Relaxed structures from a DFT study of these cases, among others:
- an antiparallel bilayer of SnSe2 on ZrSe2 in AbC AcB stacking; sites lettered from the bottom, anions in capitals, strained to a common lattice
- an antiparallel bilayer of SnSe2 on ZrSe2 in AbC BaC stacking; sites lettered from the bottom, anions in capitals, strained to a common lattice
- an antiparallel bilayer of SnSe2 on ZrSe2 midway between AbC AcB and AbC BaC stacking; sites lettered from the bottom, anions in capitals, strained to a common lattice
- an antiparallel bilayer of SnSe2 on ZrSe2 in AbC CbA stacking; sites lettered from the bottom, anions in capitals, strained to a common lattice
- an antiparallel bilayer of SnSe2 on ZrSe2 sliding from AbC AcB to AbC BaC stacking; sites lettered from the bottom, anions in capitals, strained to a common lattice
- an antiparallel bilayer of SnSe2 on ZrSe2 with its upper layer shifted 1/6 of the cell's long diagonal from AbC CbA stacking; sites lettered from the bottom, anions in capitals, strained to a common lattice
- an antiparallel bilayer of SnSe2 on ZrSe2 with its upper layer shifted 5/12 of the cell's long diagonal from AbC CbA stacking; sites lettered from the bottom, anions in capitals, strained to a common lattice
- an antiparallel bilayer of SnSe2 on ZrSe2 with its upper layer shifted 7/12 of the cell's long diagonal from AbC CbA stacking; sites lettered from the bottom, anions in capitals, strained to a common lattice

They can include metastable forms, forms that only their symmetry keeps from distorting, and reference structures, such as a clean host or a free molecule. Many lattices were held, and may come from another functional.

A free-standing sheet (4 Se, 1 Sn and 1 Zr atoms), relaxed in r2SCAN+rVV10:
6
Lattice="3.294 -1.9018 0 3.294 1.9018 0 0 0 24" pbc="T T F"
Se 0 0 6.979
Zr 2.196 0 8.541
Se 4.392 0 10.104
Se 4.392 0 13.852
Sn 2.196 0 15.439
Se 0 0 17.023

A free-standing sheet (4 Se, 1 Sn and 1 Zr atoms), relaxed in r2SCAN+rVV10 with the layers' lateral shift held:
6
Lattice="3.294 -1.9018 0 3.294 1.9018 0 0 0 24" pbc="T T F"
Se 0 0 7.11
Zr 2.2 0 8.673
Se 4.388 0 10.236
Se 5.499 0 13.721
Sn 3.29 0 15.307
Se 1.092 0 16.891

A free-standing sheet (4 Se, 1 Sn and 1 Zr atoms), relaxed in r2SCAN+rVV10:
6
Lattice="3.294 -1.9018 0 3.294 1.9018 0 0 0 24" pbc="T T F"
Se 0 0 7.297
Zr 2.196 0 8.86
Se 4.392 0 10.424
Se 0 0 13.534
Sn 4.392 0 15.12
Se 2.196 0 16.703

A free-standing sheet (4 Se, 1 Sn and 1 Zr atoms), relaxed in r2SCAN+rVV10 with the layers' lateral shift held:
6
Lattice="3.294 -1.9018 0 3.294 1.9018 0 0 0 24" pbc="T T F"
Se 6.587 0 7.262
Zr 2.196 0 8.826
Se 4.393 0 10.389
Se 0.548 0 13.568
Sn 4.942 0 15.154
Se 2.746 0 16.738

A free-standing sheet (4 Se, 1 Sn and 1 Zr atoms), relaxed in r2SCAN+rVV10 with the layers' lateral shift held:
6
Lattice="3.294 -1.9018 0 3.294 1.9018 0 0 0 24" pbc="T T F"
Se 6.587 0 7.227
Zr 2.197 0 8.789
Se 4.392 0 10.353
Se 1.102 0 13.604
Sn 5.489 0 15.19
Se 3.291 0 16.774

A free-standing sheet (4 Se, 1 Sn and 1 Zr atoms), relaxed in r2SCAN+rVV10 with the layers' lateral shift held:
6
Lattice="3.294 -1.9018 0 3.294 1.9018 0 0 0 24" pbc="T T F"
Se 0 0 7.234
Zr 2.198 0 8.796
Se 4.39 0 10.36
Se 1.653 0 13.597
Sn 6.037 0 15.183
Se 3.839 0 16.767

A free-standing sheet (4 Se, 1 Sn and 1 Zr atoms), relaxed in r2SCAN+rVV10:
6
Lattice="3.294 -1.9018 0 3.294 1.9018 0 0 0 24" pbc="T T F"
Se 0 0 7.254
Zr 2.196 0 8.816
Se 4.392 0 10.381
Se 2.196 0 13.577
Sn 0 0 15.162
Se 4.392 0 16.747

A free-standing sheet (4 Se, 1 Sn and 1 Zr atoms), relaxed in r2SCAN+rVV10 with the layers' lateral shift held:
6
Lattice="3.294 -1.9018 0 3.294 1.9018 0 0 0 24" pbc="T T F"
Se 0 0 7.104
Zr 2.191 0 8.666
Se 4.396 0 10.23
Se 3.283 0 13.727
Sn 1.102 0 15.314
Se 5.497 0 16.898

A free-standing sheet (4 Se, 1 Sn and 1 Zr atoms), relaxed in rev-vdW-DF2:
6
Lattice="3.2932 -1.9013 0 3.2932 1.9013 0 0 0 24" pbc="T T F"
Se 0 0 6.999
Zr 2.195 0 8.573
Se 4.391 0 10.149
Se 4.391 0 13.766
Sn 2.195 0 15.387
Se 0 0 17.004

A free-standing sheet (4 Se, 1 Sn and 1 Zr atoms), relaxed in rev-vdW-DF2 with the layers' lateral shift held:
6
Lattice="3.2932 -1.9013 0 3.2932 1.9013 0 0 0 24" pbc="T T F"
Se -0.001 0 7.128
Zr 2.201 0 8.704
Se 4.386 0 10.279
Se 5.5 0 13.636
Sn 3.289 0 15.257
Se 1.091 0 16.873

A free-standing sheet (4 Se, 1 Sn and 1 Zr atoms), relaxed in rev-vdW-DF2:
6
Lattice="3.2932 -1.9013 0 3.2932 1.9013 0 0 0 24" pbc="T T F"
Se 0 0 7.311
Zr 2.195 0 8.887
Se 4.391 0 10.465
Se 0 0 13.454
Sn 4.391 0 15.073
Se 2.195 0 16.687

A free-standing sheet (4 Se, 1 Sn and 1 Zr atoms), relaxed in rev-vdW-DF2 with the layers' lateral shift held:
6
Lattice="3.2932 -1.9013 0 3.2932 1.9013 0 0 0 24" pbc="T T F"
Se 6.585 0 7.275
Zr 2.196 0 8.851
Se 4.392 0 10.428
Se 0.548 0 13.49
Sn 4.941 0 15.109
Se 2.745 0 16.724

A free-standing sheet (4 Se, 1 Sn and 1 Zr atoms), relaxed in rev-vdW-DF2 with the layers' lateral shift held:
6
Lattice="3.2932 -1.9013 0 3.2932 1.9013 0 0 0 24" pbc="T T F"
Se 6.584 0 7.241
Zr 2.2 0 8.816
Se 4.389 0 10.393
Se 1.103 0 13.524
Sn 5.487 0 15.144
Se 3.289 0 16.76

A free-standing sheet (4 Se, 1 Sn and 1 Zr atoms), relaxed in rev-vdW-DF2 with the layers' lateral shift held:
6
Lattice="3.2932 -1.9013 0 3.2932 1.9013 0 0 0 24" pbc="T T F"
Se 6.584 0 7.247
Zr 2.2 0 8.822
Se 4.388 0 10.4
Se 1.654 0 13.518
Sn 6.035 0 15.137
Se 3.837 0 16.753

A free-standing sheet (4 Se, 1 Sn and 1 Zr atoms), relaxed in rev-vdW-DF2:
6
Lattice="3.2932 -1.9013 0 3.2932 1.9013 0 0 0 24" pbc="T T F"
Se 0 0 7.263
Zr 2.195 0 8.837
Se 4.391 0 10.416
Se 2.195 0 13.502
Sn 0 0 15.121
Se 4.391 0 16.737

A free-standing sheet (4 Se, 1 Sn and 1 Zr atoms), relaxed in rev-vdW-DF2 with the layers' lateral shift held:
6
Lattice="3.2932 -1.9013 0 3.2932 1.9013 0 0 0 24" pbc="T T F"
Se 0.002 0 7.123
Zr 2.187 0 8.697
Se 4.397 0 10.274
Se 3.279 0 13.642
Sn 1.102 0 15.263
Se 5.499 0 16.879

A free-standing sheet (4 Se, 1 Sn and 1 Zr atoms), relaxed in optB86b-vdW:
6
Lattice="3.2877 -1.8982 0 3.2877 1.8982 0 0 0 24" pbc="T T F"
Se 0 0 6.995
Zr 2.192 0 8.572
Se 4.384 0 10.15
Se 4.384 0 13.77
Sn 2.192 0 15.391
Se 0 0 17.007

A free-standing sheet (4 Se, 1 Sn and 1 Zr atoms), relaxed in optB86b-vdW with the layers' lateral shift held:
6
Lattice="3.2877 -1.8982 0 3.2877 1.8982 0 0 0 24" pbc="T T F"
Se 0 0 7.124
Zr 2.197 0 8.702
Se 4.379 0 10.28
Se 5.491 0 13.64
Sn 3.284 0 15.261
Se 1.089 0 16.877

A free-standing sheet (4 Se, 1 Sn and 1 Zr atoms), relaxed in optB86b-vdW:
6
Lattice="3.2877 -1.8982 0 3.2877 1.8982 0 0 0 24" pbc="T T F"
Se 0 0 7.304
Zr 2.192 0 8.883
Se 4.384 0 10.463
Se 0 0 13.461
Sn 4.384 0 15.08
Se 2.192 0 16.694

A free-standing sheet (4 Se, 1 Sn and 1 Zr atoms), relaxed in optB86b-vdW with the layers' lateral shift held:
6
Lattice="3.2877 -1.8982 0 3.2877 1.8982 0 0 0 24" pbc="T T F"
Se 6.574 0 7.27
Zr 2.192 0 8.849
Se 4.385 0 10.429
Se 0.547 0 13.495
Sn 4.932 0 15.114
Se 2.74 0 16.729

A free-standing sheet (4 Se, 1 Sn and 1 Zr atoms), relaxed in optB86b-vdW with the layers' lateral shift held:
6
Lattice="3.2877 -1.8982 0 3.2877 1.8982 0 0 0 24" pbc="T T F"
Se 6.574 0 7.235
Zr 2.195 0 8.813
Se 4.382 0 10.392
Se 1.101 0 13.53
Sn 5.478 0 15.15
Se 3.284 0 16.766

A free-standing sheet (4 Se, 1 Sn and 1 Zr atoms), relaxed in optB86b-vdW with the layers' lateral shift held:
6
Lattice="3.2877 -1.8982 0 3.2877 1.8982 0 0 0 24" pbc="T T F"
Se 6.574 0 7.241
Zr 2.197 0 8.819
Se 4.381 0 10.399
Se 1.651 0 13.524
Sn 6.025 0 15.143
Se 3.831 0 16.759

A free-standing sheet (4 Se, 1 Sn and 1 Zr atoms), relaxed in optB86b-vdW:
6
Lattice="3.2877 -1.8982 0 3.2877 1.8982 0 0 0 24" pbc="T T F"
Se 0 0 7.257
Zr 2.192 0 8.834
Se 4.384 0 10.416
Se 2.192 0 13.508
Sn 0 0 15.127
Se 4.384 0 16.743

A free-standing sheet (4 Se, 1 Sn and 1 Zr atoms), relaxed in optB86b-vdW with the layers' lateral shift held:
6
Lattice="3.2877 -1.8982 0 3.2877 1.8982 0 0 0 24" pbc="T T F"
Se 0.002 0 7.118
Zr 2.184 0 8.696
Se 4.39 0 10.275
Se 3.273 0 13.646
Sn 1.1 0 15.267
Se 5.489 0 16.883

A free-standing sheet (4 Se, 1 Sn and 1 Zr atoms), relaxed in LDA:
6
Lattice="3.2393 -1.8702 0 3.2393 1.8702 0 0 0 24" pbc="T T F"
Se 0 0 7.098
Zr 2.16 0 8.657
Se 4.319 0 10.218
Se 4.319 0 13.711
Sn 2.16 0 15.311
Se 0 0 16.906

A free-standing sheet (4 Se, 1 Sn and 1 Zr atoms), relaxed in LDA with the layers' lateral shift held:
6
Lattice="3.2393 -1.8702 0 3.2393 1.8702 0 0 0 24" pbc="T T F"
Se 6.477 0 7.231
Zr 2.164 0 8.79
Se 4.316 0 10.353
Se 5.408 0 13.577
Sn 3.236 0 15.178
Se 1.074 0 16.772

A free-standing sheet (4 Se, 1 Sn and 1 Zr atoms), relaxed in LDA:
6
Lattice="3.2393 -1.8702 0 3.2393 1.8702 0 0 0 24" pbc="T T F"
Se 0 0 7.43
Zr 2.16 0 8.99
Se 4.319 0 10.557
Se 0 0 13.378
Sn 4.319 0 14.977
Se 2.16 0 16.569

A free-standing sheet (4 Se, 1 Sn and 1 Zr atoms), relaxed in LDA with the layers' lateral shift held:
6
Lattice="3.2393 -1.8702 0 3.2393 1.8702 0 0 0 24" pbc="T T F"
Se 6.477 0 7.394
Zr 2.162 0 8.954
Se 4.318 0 10.519
Se 0.54 0 13.414
Sn 4.86 0 15.014
Se 2.699 0 16.606

A free-standing sheet (4 Se, 1 Sn and 1 Zr atoms), relaxed in LDA with the layers' lateral shift held:
6
Lattice="3.2393 -1.8702 0 3.2393 1.8702 0 0 0 24" pbc="T T F"
Se 6.475 0 7.354
Zr 2.165 0 8.913
Se 4.317 0 10.478
Se 1.086 0 13.454
Sn 5.398 0 15.054
Se 3.234 0 16.647

A free-standing sheet (4 Se, 1 Sn and 1 Zr atoms), relaxed in LDA with the layers' lateral shift held:
6
Lattice="3.2393 -1.8702 0 3.2393 1.8702 0 0 0 24" pbc="T T F"
Se 6.476 0 7.354
Zr 2.165 0 8.913
Se 4.316 0 10.479
Se 1.627 0 13.453
Sn 5.937 0 15.053
Se 3.774 0 16.647

A free-standing sheet (4 Se, 1 Sn and 1 Zr atoms), relaxed in LDA:
6
Lattice="3.2393 -1.8702 0 3.2393 1.8702 0 0 0 24" pbc="T T F"
Se 0 0 7.368
Zr 2.16 0 8.926
Se 4.319 0 10.494
Se 2.16 0 13.44
Sn 0 0 15.039
Se 4.319 0 16.633

A free-standing sheet (4 Se, 1 Sn and 1 Zr atoms), relaxed in LDA with the layers' lateral shift held:
6
Lattice="3.2393 -1.8702 0 3.2393 1.8702 0 0 0 24" pbc="T T F"
Se 0.003 0 7.223
Zr 2.152 0 8.782
Se 4.324 0 10.345
Se 3.226 0 13.584
Sn 1.084 0 15.186
Se 5.408 0 16.78

A free-standing sheet (4 Se, 1 Sn and 1 Zr atoms), relaxed in r2SCAN+rVV10 with the layers' lateral shift held:
6
Lattice="3.294 -1.9018 0 3.294 1.9018 0 0 0 24" pbc="T T F"
Se 3.293 1.901 7.178
Zr 2.197 -0.003 8.741
Se 4.392 0.004 10.304
Se 1.101 0.464 13.652
Sn 5.489 0.479 15.239
Se 3.292 0.483 16.823
